Relaxed structures from a DFT study of these cases:
- bulk tetragonal (P4mm) KNbO3; stress-free
- bulk CsCl-type CoAl; stress-free
- a shorted capacitor of tetragonal (P4mm) KNbO3 (001) between Co-ended CoAl(001) electrodes; 17 cation planes thick, ending in NbO2, CsCl-type CoAl strained to fit the film, abrupt single-domain model

They can include metastable forms, forms that only their symmetry keeps from distorting, and reference structures, such as a clean host or a free molecule. Many lattices were held, and may come from another functional. Learned potentials proposed many of the starting structures, and made any amorphous part.

A periodic stack of film and electrode (6 Al, 8 Co, 8 K, 9 Nb and 26 O atoms), relaxed in r2SCAN+rVV10 with its third lattice vector free:
57
Lattice="3.9696 0 0 0 3.9696 0 0 0 44.1703" pbc="T T T"
K 0 0 0.046
O 1.985 0 1.976
O 0 1.985 1.976
Nb 1.985 1.985 2.071
K 0 0 4.031
O 1.985 1.985 3.976
O 1.985 0 5.987
O 0 1.985 5.987
Nb 1.985 1.985 6.086
K 0 0 8.043
O 1.985 1.985 7.99
O 1.985 0 10.002
O 0 1.985 10.002
Nb 1.985 1.985 10.101
O 1.985 1.985 12.006
K 0 0 12.059
O 1.985 0 14.019
O 0 1.985 14.019
Nb 1.985 1.985 14.118
O 1.985 1.985 16.023
K 0 0 16.077
O 1.985 0 18.038
O 0 1.985 18.038
Nb 1.985 1.985 18.136
O 1.985 1.985 20.043
K 0 0 20.097
O 1.985 0 22.059
O 0 1.985 22.059
Nb 1.985 1.985 22.156
K 0 0 24.117
O 1.985 1.985 24.063
O 1.985 0 26.081
O 0 1.985 26.081
Nb 1.985 1.985 26.171
K 0 0 28.127
O 1.985 1.985 28.083
O 1.985 0 30.059
O 0 1.985 30.059
Nb 1.985 1.985 30.164
Co 1.985 0 31.956
Co 0 1.985 31.956
Al 0 0 33.277
Al 1.985 1.985 33.291
Co 1.985 0 34.722
Co 0 1.985 34.722
Al 0 0 36.137
Al 1.985 1.985 36.136
Co 1.985 0 37.537
Co 0 1.985 37.537
Al 0 0 38.99
Al 1.985 1.985 38.975
Co 1.985 0 40.289
Co 0 1.985 40.289
O 1.985 0 42.184
O 0 1.985 42.184
Nb 1.985 1.985 42.212
O 1.985 1.985 44.135
